Relaxed structures from a DFT study of these cases, among others:
- tricarbonyl(1,3-cyclohexadiene)ruthenium adsorbed on a full inhibitor layer of ethanol (bound by EtOH → C2H5O* + ½ H2; 5.7 per nm²) on bare Ru(0001)
- the reaction Ru(chd)(CO)3 → Ru(chd)(CO)2* + CO* (Ru(chd)(CO)3 = tricarbonyl(1,3-cyclohexadiene)ruthenium) at a full inhibitor layer of ethanol (bound by EtOH → C2H5O* + ½ H2; 5.7 per nm²) on bare Ru(0001)
- the reaction Ru(chd)(CO)3 → C9H7O3Ru* + H* (by C-H scission; Ru(chd)(CO)3 = tricarbonyl(1,3-cyclohexadiene)ruthenium) at a full inhibitor layer of ethanol (bound by EtOH → C2H5O* + ½ H2; 5.7 per nm²) on bare Ru(0001)
- the reaction [C2H5O]* + Ru(chd)(CO)3 → [C2H5O]Ru(chd)(CO)2* + CO (Ru(chd)(CO)3 = tricarbonyl(1,3-cyclohexadiene)ruthenium) at a full inhibitor layer of ethanol (bound by EtOH → C2H5O* + ½ H2; 5.7 per nm²) on bare Ru(0001)
- tricarbonyl(1,3-cyclohexadiene)ruthenium adsorbed on a full inhibitor layer of ethanol (bound by EtOH → C2H5O* + ½ H2; 5.7 per nm²), less one molecule per cell, on bare Ru(0001)
- the reaction Ru(chd)(CO)3 → C9H7O3Ru* + H* (by C-H scission; Ru(chd)(CO)3 = tricarbonyl(1,3-cyclohexadiene)ruthenium) at a full inhibitor layer of ethanol (bound by EtOH → C2H5O* + ½ H2; 5.7 per nm²), less one molecule per cell, on bare Ru(0001)
- the reaction Ru(chd)(CO)3 → Ru(chd)(CO)2* + CO* (Ru(chd)(CO)3 = tricarbonyl(1,3-cyclohexadiene)ruthenium) at a full inhibitor layer of ethanol (bound by EtOH → C2H5O* + ½ H2; 5.7 per nm²), less one molecule per cell, on bare Ru(0001)
- the reaction Ru(chd)(CO)3 → Ru(chd)(CO)3* (between the inhibitors; Ru(chd)(CO)3 = tricarbonyl(1,3-cyclohexadiene)ruthenium) at a full inhibitor layer of ethanol (bound by EtOH → C2H5O* + ½ H2; 5.7 per nm²), less one molecule per cell, on bare Ru(0001)

They can include metastable forms and reference structures, such as a clean host or a free molecule. Learned potentials proposed many of the starting structures, and made any amorphous part.

A slab (C27H53O12Ru101), relaxed in r2SCAN+rVV10 with the first 50 atoms held:
193
Lattice="13.485 0 0 -6.7425 11.6784 0 0 0 30" pbc="T T F"
Ru 0 1.557 6
Ru 2.697 1.557 6
Ru 5.394 1.557 6
Ru 8.091 1.557 6
Ru 10.788 1.557 6
Ru -1.349 3.893 6
Ru 1.348 3.893 6
Ru 4.045 3.893 6
Ru 6.742 3.893 6
Ru 9.439 3.893 6
Ru -2.697 6.229 6
Ru 0 6.229 6
Ru 2.697 6.229 6
Ru 5.394 6.229 6
Ru 8.091 6.229 6
Ru -4.046 8.564 6
Ru -1.349 8.564 6
Ru 1.348 8.564 6
Ru 4.045 8.564 6
Ru 6.742 8.564 6
Ru -5.394 10.9 6
Ru -2.697 10.9 6
Ru 0 10.9 6
Ru 2.697 10.9 6
Ru 5.394 10.9 6
Ru 1.348 0.779 8.126
Ru 4.045 0.779 8.126
Ru 6.742 0.779 8.126
Ru 9.439 0.779 8.126
Ru 12.136 0.779 8.126
Ru 0 3.114 8.126
Ru 2.697 3.114 8.126
Ru 5.394 3.114 8.126
Ru 8.091 3.114 8.126
Ru 10.788 3.114 8.126
Ru -1.349 5.45 8.126
Ru 1.348 5.45 8.126
Ru 4.045 5.45 8.126
Ru 6.742 5.45 8.126
Ru 9.439 5.45 8.126
Ru -2.697 7.786 8.126
Ru 0 7.786 8.126
Ru 2.697 7.786 8.126
Ru 5.394 7.786 8.126
Ru 8.091 7.786 8.126
Ru -4.046 10.121 8.126
Ru -1.349 10.121 8.126
Ru 1.348 10.121 8.126
Ru 4.045 10.121 8.126
Ru 6.742 10.121 8.126
Ru 5.397 1.546 10.228
Ru 8.098 1.556 10.207
Ru 1.345 3.892 10.209
Ru 4.035 3.898 10.228
Ru 6.744 3.91 10.231
Ru 9.464 3.918 10.245
Ru 8.099 6.222 10.2
Ru -4.052 8.568 10.238
Ru -2.7 10.906 10.237
Ru 2.685 10.9 10.223
Ru 2.689 1.539 10.256
Ru 0.006 1.562 10.262
Ru 10.775 1.566 10.25
Ru -1.339 3.89 10.283
Ru -2.692 6.198 10.31
Ru -0.008 6.222 10.273
Ru 2.695 6.244 10.262
Ru 5.398 6.219 10.273
Ru -1.34 8.56 10.25
Ru 1.353 8.57 10.263
Ru 4.033 8.552 10.26
Ru 6.74 8.563 10.252
Ru -5.411 10.901 10.275
Ru -0.006 10.889 10.262
Ru 5.403 10.901 10.269
Ru 2.651 3.123 12.237
Ru 9.388 0.721 12.29
Ru 4.049 0.799 12.3
Ru 12.13 0.805 12.289
Ru 5.402 3.139 12.285
Ru 8.105 3.065 12.269
Ru 1.351 5.395 12.274
Ru 4.039 5.472 12.314
Ru 8.084 7.742 12.253
Ru -2.692 7.807 12.287
Ru 0.009 7.793 12.305
Ru 5.395 7.84 12.31
Ru 6.704 10.048 12.34
Ru -4.002 10.078 12.277
Ru -1.412 10.101 12.306
Ru 1.356 10.171 12.305
Ru 4.008 10.156 12.261
Ru 1.364 0.716 12.364
Ru 6.733 0.828 12.355
Ru 0.028 3.086 12.412
Ru 10.791 3.058 12.435
Ru -1.34 5.486 12.392
Ru 9.398 5.457 12.429
Ru 2.655 7.779 12.355
Ru 6.724 5.415 12.475
C 9.353 3.771 13.703
O -1.295 2.309 13.848
C 5.615 1.69 13.915
O 1.56 3.855 13.861
O 8.011 6.408 13.857
O -2.752 9.518 13.907
O 2.431 11.108 13.933
C 5.543 4.633 14.028
O 5.994 8.833 14.048
H 0.276 8.095 14.222
O 1.517 0.711 14.331
O 2.367 7.859 14.34
O 4.572 1.165 14.385
O -1.239 5.437 14.367
Ru 6.756 3.188 14.526
O 4.531 5.219 14.458
H 0.892 6.423 14.557
H 4.099 9.472 14.643
H -3.141 6.094 14.785
C 1.114 7.479 14.76
O 9.043 3.705 14.912
H -5.706 10.464 14.874
H 3.208 3.384 14.976
H -3.246 11.161 15.03
H 6.471 11.628 14.986
C 2.142 3.527 15.148
C 5.077 9.229 15.074
H 0.792 11.476 15.108
H 8.833 0.973 15.248
C -1.046 2.511 15.248
C -2.123 6.145 15.193
H -1.851 7.214 15.206
C -2.937 10.132 15.196
C -5.933 11.505 15.152
C 1.879 11.581 15.172
C 7.761 6.444 15.279
H -0.048 2.12 15.429
H 1.741 2.56 15.441
H -1.041 3.59 15.403
H 6.682 6.435 15.409
H -0.841 10.461 15.434
H 7.918 8.559 15.499
H 5.47 10.136 15.544
H 8.173 5.523 15.69
H 4.543 7.226 15.652
H -3.749 9.609 15.696
H 11.36 0.75 15.767
H -4.04 7.686 15.752
H 2.46 5.506 15.897
C 8.371 7.658 15.914
H 10.43 2.251 15.956
C -1.679 10.069 16.016
C 11.412 1.795 16.075
C 4.891 8.148 16.117
H 2.442 9.755 16.125
H 4.647 3.119 16.194
C 1.914 4.603 16.17
C 0.885 7.753 16.24
H 0.852 4.836 16.268
H -1.448 9.048 16.317
H 6.218 1.284 16.375
H 0.752 8.81 16.448
C 2.428 10.816 16.354
C 6.595 2.29 16.538
C 5.658 3.338 16.51
C 1.138 0.044 16.621
H -2.567 4.581 16.612
C -2.143 5.585 16.607
H 0.004 7.217 16.589
H 3.441 11.121 16.61
H 5.814 7.964 16.668
H 1.752 7.394 16.798
H 4.133 8.473 16.834
H -4.528 11.661 16.79
H -1.79 10.679 16.916
H 0.799 1.02 16.975
H -1.14 5.538 17.038
H 8.187 7.634 16.992
H 11.693 1.83 17.132
H 2.286 4.256 17.139
H 8.617 1.838 17.191
H 8.827 4.202 17.19
H -6.095 10.956 17.228
H 1.793 10.979 17.229
C 5.843 4.524 17.332
H -2.76 6.218 17.25
H 5.031 5.244 17.363
C 7.733 2.379 17.531
C 8.131 3.803 17.935
C 6.963 4.731 18.04
H 7.381 1.841 18.425
H 7.063 5.621 18.654
H 8.69 3.776 18.875

A slab (C18H45O9Ru100), relaxed in r2SCAN+rVV10 with the first 50 atoms held:
172
Lattice="13.485 0 0 -6.7425 11.6784 0 0 0 25" pbc="T T F"
Ru 0 1.557 6
Ru 2.697 1.557 6
Ru 5.394 1.557 6
Ru 8.091 1.557 6
Ru 10.788 1.557 6
Ru -1.349 3.893 6
Ru 1.348 3.893 6
Ru 4.045 3.893 6
Ru 6.742 3.893 6
Ru 9.439 3.893 6
Ru -2.697 6.229 6
Ru 0 6.229 6
Ru 2.697 6.229 6
Ru 5.394 6.229 6
Ru 8.091 6.229 6
Ru -4.046 8.564 6
Ru -1.349 8.564 6
Ru 1.348 8.564 6
Ru 4.045 8.564 6
Ru 6.742 8.564 6
Ru -5.394 10.9 6
Ru -2.697 10.9 6
Ru 0 10.9 6
Ru 2.697 10.9 6
Ru 5.394 10.9 6
Ru 1.348 0.779 8.126
Ru 4.045 0.779 8.126
Ru 6.742 0.779 8.126
Ru 9.439 0.779 8.126
Ru 12.136 0.779 8.126
Ru 0 3.114 8.126
Ru 2.697 3.114 8.126
Ru 5.394 3.114 8.126
Ru 8.091 3.114 8.126
Ru 10.788 3.114 8.126
Ru -1.349 5.45 8.126
Ru 1.348 5.45 8.126
Ru 4.045 5.45 8.126
Ru 6.742 5.45 8.126
Ru 9.439 5.45 8.126
Ru -2.697 7.786 8.126
Ru 0 7.786 8.126
Ru 2.697 7.786 8.126
Ru 5.394 7.786 8.126
Ru 8.091 7.786 8.126
Ru -4.046 10.121 8.126
Ru -1.349 10.121 8.126
Ru 1.348 10.121 8.126
Ru 4.045 10.121 8.126
Ru 6.742 10.121 8.126
Ru 0.012 1.546 10.243
Ru 2.679 1.55 10.247
Ru 10.783 1.545 10.249
Ru 8.09 1.552 10.245
Ru -1.353 3.904 10.238
Ru 4.05 3.904 10.241
Ru 6.737 3.879 10.238
Ru 9.442 3.888 10.246
Ru 0.005 6.226 10.221
Ru 8.107 6.245 10.245
Ru -4.047 8.553 10.243
Ru 6.746 8.56 10.236
Ru 5.403 1.548 10.254
Ru 1.352 3.9 10.276
Ru -2.7 6.219 10.281
Ru 2.697 6.222 10.268
Ru 5.38 6.228 10.271
Ru -1.334 8.565 10.251
Ru 1.345 8.553 10.255
Ru 4.047 8.562 10.252
Ru -5.394 10.909 10.28
Ru -2.695 10.907 10.251
Ru -0.01 10.908 10.275
Ru 2.716 10.907 10.251
Ru 5.388 10.898 10.277
Ru 4.053 0.822 12.297
Ru 6.796 0.787 12.341
Ru 9.376 0.782 12.332
Ru 12.111 0.805 12.307
Ru -0.033 3.09 12.279
Ru 2.741 3.115 12.293
Ru 5.341 3.116 12.306
Ru 10.839 3.102 12.298
Ru 8.09 3.16 12.276
Ru 6.754 5.401 12.276
Ru 9.429 5.419 12.315
Ru -1.332 5.462 12.305
Ru 1.347 5.46 12.328
Ru 4.029 5.472 12.306
Ru 0.01 7.749 12.313
Ru -2.717 7.817 12.297
Ru 2.755 7.83 12.335
Ru 5.453 7.767 12.316
Ru 8.043 7.802 12.316
Ru -4.007 10.105 12.293
Ru -1.383 10.088 12.313
Ru 1.321 10.091 12.258
Ru 4.005 10.096 12.34
Ru 6.729 10.112 12.284
Ru 1.342 0.75 12.383
O -1.315 2.377 13.843
O -0.05 6.2 13.836
O 4.039 2.391 13.862
O 8.128 4.57 13.878
O -2.668 9.321 13.865
O 8.086 0.893 14.04
O 6.765 8.06 13.996
O 3.081 9.125 14.028
O 1.399 0.748 14.374
H -5.154 10.434 14.891
H 0.745 10.757 14.863
H 6.677 11.037 14.856
H 7.548 6.45 14.995
H 4.893 8.859 14.966
H 2.953 4.495 15.115
C -5.768 11.322 15.125
C 1.372 11.629 15.111
H 8.381 3.064 15.248
C 8.294 4.154 15.238
H 10.383 4.594 15.2
C 6.811 7.233 15.163
H 3.715 7.571 15.217
C 3.836 8.66 15.153
H -1.401 11.248 15.174
H 2.392 11.263 15.212
C -1.215 2.406 15.262
C 3.909 2.578 15.269
H 4.719 4.571 15.262
C -0.195 6.181 15.255
H 5.836 6.748 15.291
C -2.483 9.408 15.272
H -3.143 11.449 15.349
H 11.445 0.446 15.516
H 10.251 1.748 15.537
H -0.189 2.125 15.51
H -1.23 6.465 15.483
H 0.687 8.123 15.46
H -1.608 8.802 15.536
H 3.004 2.043 15.572
H -1.39 3.434 15.593
C 3.822 4.047 15.61
H -0.035 5.151 15.592
H 4.779 2.114 15.749
H 1.813 6.785 15.699
C -2.289 10.85 15.671
H 7.383 4.421 15.789
C 9.52 4.804 15.838
H -3.363 8.969 15.758
C 11.255 1.466 15.862
H 9.41 5.89 15.896
C 0.793 7.123 15.89
H 6.667 1.063 16.262
H 8.145 8.511 16.267
C 7.642 0.593 16.4
C 7.169 8.039 16.389
C 3.421 9.302 16.463
H 3.707 10.353 16.509
H 6.434 8.824 16.576
H 2.345 9.227 16.625
C -5.685 11.618 16.617
H 8.345 1.355 16.741
H 3.726 4.185 16.691
H 9.712 4.415 16.842
H -2.167 10.946 16.753
H 2.073 0.229 16.892
H 0.386 0.749 16.902
H 11.297 1.486 16.954
H 0.637 7.177 16.971
H -5.956 10.734 17.198
H 0.809 11.516 17.185
H 7.208 7.387 17.266
H 3.925 8.784 17.284

A slab (C27H53O12Ru101), relaxed in r2SCAN+rVV10 with the first 50 atoms held:
193
Lattice="13.485 0 0 -6.7425 11.6784 0 0 0 30" pbc="T T F"
Ru 0 1.557 6
Ru 2.697 1.557 6
Ru 5.394 1.557 6
Ru 8.091 1.557 6
Ru 10.788 1.557 6
Ru -1.349 3.893 6
Ru 1.348 3.893 6
Ru 4.045 3.893 6
Ru 6.742 3.893 6
Ru 9.439 3.893 6
Ru -2.697 6.229 6
Ru 0 6.229 6
Ru 2.697 6.229 6
Ru 5.394 6.229 6
Ru 8.091 6.229 6
Ru -4.046 8.564 6
Ru -1.349 8.564 6
Ru 1.348 8.564 6
Ru 4.045 8.564 6
Ru 6.742 8.564 6
Ru -5.394 10.9 6
Ru -2.697 10.9 6
Ru 0 10.9 6
Ru 2.697 10.9 6
Ru 5.394 10.9 6
Ru 1.348 0.779 8.126
Ru 4.045 0.779 8.126
Ru 6.742 0.779 8.126
Ru 9.439 0.779 8.126
Ru 12.136 0.779 8.126
Ru 0 3.114 8.126
Ru 2.697 3.114 8.126
Ru 5.394 3.114 8.126
Ru 8.091 3.114 8.126
Ru 10.788 3.114 8.126
Ru -1.349 5.45 8.126
Ru 1.348 5.45 8.126
Ru 4.045 5.45 8.126
Ru 6.742 5.45 8.126
Ru 9.439 5.45 8.126
Ru -2.697 7.786 8.126
Ru 0 7.786 8.126
Ru 2.697 7.786 8.126
Ru 5.394 7.786 8.126
Ru 8.091 7.786 8.126
Ru -4.046 10.121 8.126
Ru -1.349 10.121 8.126
Ru 1.348 10.121 8.126
Ru 4.045 10.121 8.126
Ru 6.742 10.121 8.126
Ru 0.015 1.549 10.235
Ru 2.686 1.549 10.238
Ru 5.397 1.546 10.233
Ru 10.779 1.545 10.245
Ru 8.095 1.557 10.244
Ru -1.351 3.91 10.236
Ru 6.739 3.877 10.245
Ru 9.445 3.889 10.249
Ru 0.001 6.228 10.214
Ru 8.103 6.243 10.247
Ru 6.741 8.552 10.233
Ru -2.691 10.887 10.248
Ru -0.014 10.9 10.248
Ru 1.364 3.9 10.295
Ru 4.054 3.902 10.252
Ru -2.7 6.225 10.274
Ru 2.699 6.218 10.276
Ru 5.387 6.226 10.274
Ru -4.051 8.556 10.258
Ru -1.343 8.574 10.257
Ru 1.347 8.563 10.256
Ru 4.044 8.568 10.266
Ru -5.392 10.906 10.275
Ru 2.713 10.899 10.258
Ru 5.384 10.885 10.276
Ru 4.062 0.816 12.268
Ru 6.815 0.79 12.302
Ru 9.377 0.784 12.325
Ru 12.136 0.816 12.286
Ru -0.048 3.082 12.272
Ru 2.74 3.09 12.33
Ru 5.359 3.08 12.309
Ru 10.842 3.108 12.295
Ru 8.104 3.158 12.288
Ru 6.748 5.401 12.278
Ru 9.416 5.426 12.321
Ru -1.337 5.466 12.302
Ru 4.04 5.479 12.33
Ru -2.749 7.775 12.287
Ru 0.004 7.758 12.295
Ru 2.736 7.784 12.3
Ru 5.402 7.752 12.334
Ru 8.041 7.799 12.334
Ru -4.047 10.117 12.279
Ru 1.348 10.079 12.273
Ru 6.748 10.105 12.283
Ru 1.345 0.757 12.351
Ru 1.324 5.479 12.367
Ru -1.37 10.099 12.355
Ru 4.03 10.128 12.378
H 2.649 4.713 13.372
O -0.116 6.288 13.845
O 4.149 2.184 13.869
O -1.275 2.38 13.855
O 8.225 4.552 13.898
O 8.034 0.84 14.025
O 6.684 8.06 13.98
O 1.528 0.697 14.314
O -1.455 10.028 14.35
O 4.212 10.307 14.34
H -2.64 8.335 14.542
H 1.415 10.484 14.496
H -3.504 9.891 14.625
H -5.68 10.402 14.755
H 6.811 6.194 14.862
H 4.106 8.314 14.895
C -2.539 9.398 14.918
C 1.072 11.452 14.942
H 10.676 4.455 14.979
H 6.497 11.548 15.008
H 6.494 2.286 15.073
H -0.002 11.338 15.103
C -5.898 11.429 15.103
C 4.417 1.804 15.23
C -0.954 2.537 15.239
C 6.72 7.247 15.155
H 4.562 0.717 15.251
H 8.588 3.13 15.338
C 8.564 4.222 15.254
C -0.199 6.446 15.263
H 0.42 8.499 15.284
C 3.901 9.325 15.291
H 0.061 2.154 15.373
H 1.747 7.316 15.391
H 8.794 7.648 15.439
H 1.839 3.539 15.524
H -0.947 3.61 15.457
H -1.243 6.665 15.514
H 2.828 9.347 15.526
C 9.892 4.822 15.645
H 3.64 5.176 15.575
H 9.867 5.909 15.559
C 5.646 2.525 15.719
H 5.489 3.606 15.707
H 0.08 5.488 15.711
H 5.765 7.359 15.679
C 0.728 7.543 15.716
H 11.526 0.745 15.804
H 3.529 2.042 15.821
H 10.532 2.195 15.946
H 7.763 4.59 15.9
C 7.875 7.67 16.029
H 9.612 0.048 16.08
C 11.536 1.798 16.09
C 8.539 0.017 16.241
H 5.772 9.565 16.322
C 2.007 4.126 16.423
H 7.738 8.687 16.4
C -2.412 9.382 16.434
C 3.012 5.041 16.453
C 4.708 9.576 16.554
H -4.39 11.417 16.648
C -5.465 11.575 16.55
H 8.214 0.967 16.672
H 5.89 2.222 16.741
H 10.141 4.555 16.676
H -1.52 8.827 16.727
H 0.724 7.623 16.806
H -2.31 10.405 16.805
H 1.052 0.901 16.913
H 7.984 6.998 16.883
H -3.284 8.927 16.905
H 4.463 10.547 16.987
H 1.565 10.899 16.954
H 11.798 1.877 17.149
H -5.983 10.861 17.195
H 4.508 8.815 17.314
H 3.793 6.85 17.405
H 0.147 4.204 17.492
C 1.186 3.865 17.642
C 3.2 5.959 17.559
H 1.106 2.786 17.81
O 6.965 4.822 18.289
C 5.854 4.626 18.516
C 2.42 5.799 18.724
O 3.936 1.249 18.832
C 3.983 2.398 18.802
Ru 4.01 4.31 18.887
C 1.778 4.53 18.868
H 2.407 6.556 19.498
H 1.255 4.345 19.799
C 4.282 4.515 20.727
O 4.533 4.592 21.846

A slab (C27H53O12Ru101), relaxed in r2SCAN+rVV10 with the first 50 atoms held:
193
Lattice="13.485 0 0 -6.7425 11.6784 0 0 0 30" pbc="T T F"
Ru 0 1.557 6
Ru 2.697 1.557 6
Ru 5.394 1.557 6
Ru 8.091 1.557 6
Ru 10.788 1.557 6
Ru -1.349 3.893 6
Ru 1.348 3.893 6
Ru 4.045 3.893 6
Ru 6.742 3.893 6
Ru 9.439 3.893 6
Ru -2.697 6.229 6
Ru 0 6.229 6
Ru 2.697 6.229 6
Ru 5.394 6.229 6
Ru 8.091 6.229 6
Ru -4.046 8.564 6
Ru -1.349 8.564 6
Ru 1.348 8.564 6
Ru 4.045 8.564 6
Ru 6.742 8.564 6
Ru -5.394 10.9 6
Ru -2.697 10.9 6
Ru 0 10.9 6
Ru 2.697 10.9 6
Ru 5.394 10.9 6
Ru 1.348 0.779 8.126
Ru 4.045 0.779 8.126
Ru 6.742 0.779 8.126
Ru 9.439 0.779 8.126
Ru 12.136 0.779 8.126
Ru 0 3.114 8.126
Ru 2.697 3.114 8.126
Ru 5.394 3.114 8.126
Ru 8.091 3.114 8.126
Ru 10.788 3.114 8.126
Ru -1.349 5.45 8.126
Ru 1.348 5.45 8.126
Ru 4.045 5.45 8.126
Ru 6.742 5.45 8.126
Ru 9.439 5.45 8.126
Ru -2.697 7.786 8.126
Ru 0 7.786 8.126
Ru 2.697 7.786 8.126
Ru 5.394 7.786 8.126
Ru 8.091 7.786 8.126
Ru -4.046 10.121 8.126
Ru -1.349 10.121 8.126
Ru 1.348 10.121 8.126
Ru 4.045 10.121 8.126
Ru 6.742 10.121 8.126
Ru 2.681 1.549 10.24
Ru 0.016 1.551 10.239
Ru 8.092 1.564 10.247
Ru -1.35 3.909 10.246
Ru 6.744 3.874 10.247
Ru -0.001 6.23 10.216
Ru 8.108 6.242 10.245
Ru -4.051 8.552 10.245
Ru 4.049 8.559 10.246
Ru 6.745 8.558 10.236
Ru -2.696 10.906 10.244
Ru 2.712 10.9 10.232
Ru 5.404 1.553 10.253
Ru 10.782 1.551 10.252
Ru 1.356 3.899 10.285
Ru 4.056 3.905 10.251
Ru 9.444 3.886 10.254
Ru -2.697 6.221 10.29
Ru 2.706 6.221 10.276
Ru 5.386 6.225 10.263
Ru -1.334 8.564 10.258
Ru 1.342 8.554 10.267
Ru -5.396 10.91 10.269
Ru -0.008 10.9 10.256
Ru 5.393 10.9 10.266
Ru 4.052 0.817 12.29
Ru 6.785 0.765 12.313
Ru 9.406 0.767 12.306
Ru 12.124 0.809 12.298
Ru -0.038 3.08 12.284
Ru 2.755 3.092 12.32
Ru 5.367 3.084 12.314
Ru 10.831 3.087 12.304
Ru 8.1 3.161 12.312
Ru 6.759 5.398 12.276
Ru 9.422 5.419 12.315
Ru -1.314 5.47 12.313
Ru 1.335 5.474 12.347
Ru 4.051 5.493 12.323
Ru -2.726 7.815 12.306
Ru 0.007 7.75 12.317
Ru 2.766 7.842 12.337
Ru 5.439 7.762 12.319
Ru 8.03 7.798 12.322
Ru -4.011 10.104 12.28
Ru -1.401 10.094 12.313
Ru 4.02 10.097 12.311
Ru 6.729 10.112 12.278
Ru 1.313 10.152 12.278
Ru 1.344 0.75 12.371
H 2.66 4.711 13.335
O 8.093 0.015 13.858
O -1.313 2.337 13.862
O 4.051 2.311 13.865
O 8.177 4.568 13.903
O -0.016 6.174 13.873
O -2.736 9.426 13.864
O 6.702 8.067 13.99
O 3.068 9.235 13.979
O 1.449 0.724 14.347
H -5.36 10.378 14.76
H 6.695 6.194 14.857
H 6.59 11.222 14.934
H 10.546 4.182 14.988
H 4.78 9.043 15.11
C -5.804 11.332 15.096
H 5.864 0.173 15.23
H 0.828 3.982 15.156
H 4.262 4.652 15.201
C 6.698 7.247 15.159
C 3.694 9.084 15.246
C -1.206 2.233 15.278
C 3.928 2.521 15.279
C 8.433 4.239 15.275
C -0.024 5.961 15.291
H 3.396 6.967 15.338
C -2.708 9.7 15.265
C 1.221 11.496 15.268
H 11.201 0.382 15.354
H 8.292 3.161 15.401
H 5.728 3.681 15.361
H 8.806 7.47 15.427
H -0.655 9.101 15.395
H 1.165 10.417 15.448
H -2.587 10.78 15.393
H -0.217 1.824 15.489
H 2.862 2.582 15.515
H 6.819 1.601 15.64
H 10.202 1.822 15.598
H 1.99 5.249 15.552
H -1.044 5.675 15.571
H 9.957 5.724 15.606
H 8.87 0.192 15.75
H -1.257 3.241 15.701
C 4.686 3.763 15.679
C 9.83 4.643 15.673
C 0.968 4.909 15.717
H 5.767 7.427 15.706
H -3.677 9.424 15.686
C 6.739 0.522 15.784
C 11.171 1.37 15.823
H 4.328 1.64 15.791
H 0.202 6.915 15.772
H -1.824 7.848 15.836
H 3.471 9.981 15.836
H 7.687 4.74 15.897
C 3.176 7.85 15.945
C -1.601 8.913 15.913
C 7.893 7.575 16.019
H 2.094 7.916 16.077
H 7.833 8.602 16.383
C -5.513 11.538 16.573
H 10.042 4.32 16.696
H -4.44 11.635 16.741
H 6.591 0.32 16.847
H 4.661 3.889 16.764
H 0.833 4.703 16.783
H 0.747 0.765 16.946
H 11.262 1.255 16.906
H 7.952 6.906 16.882
H 3.639 7.731 16.929
H -1.498 9.18 16.965
H -5.881 10.694 17.164
H 1.1 2.86 18.045
H 2.842 4.567 18.034
O 7.262 3.231 18.107
O -2.417 11.142 18.263
C 4.53 0.509 18.714
C 6.368 2.814 18.705
C 1.813 2.916 18.859
C 2.778 3.863 18.856
H 1.661 0.887 19.476
Ru 4.904 2.094 19.691
C 1.76 1.88 19.93
C 3.7 4.045 19.964
H 4.249 4.974 20.039
H 0.846 2.012 20.532
C 2.979 1.922 20.832
C 6.041 1.407 21.009
C 3.617 3.178 21.075
H 2.971 1.208 21.649
O 6.789 0.935 21.748
H 4.091 3.423 22.017
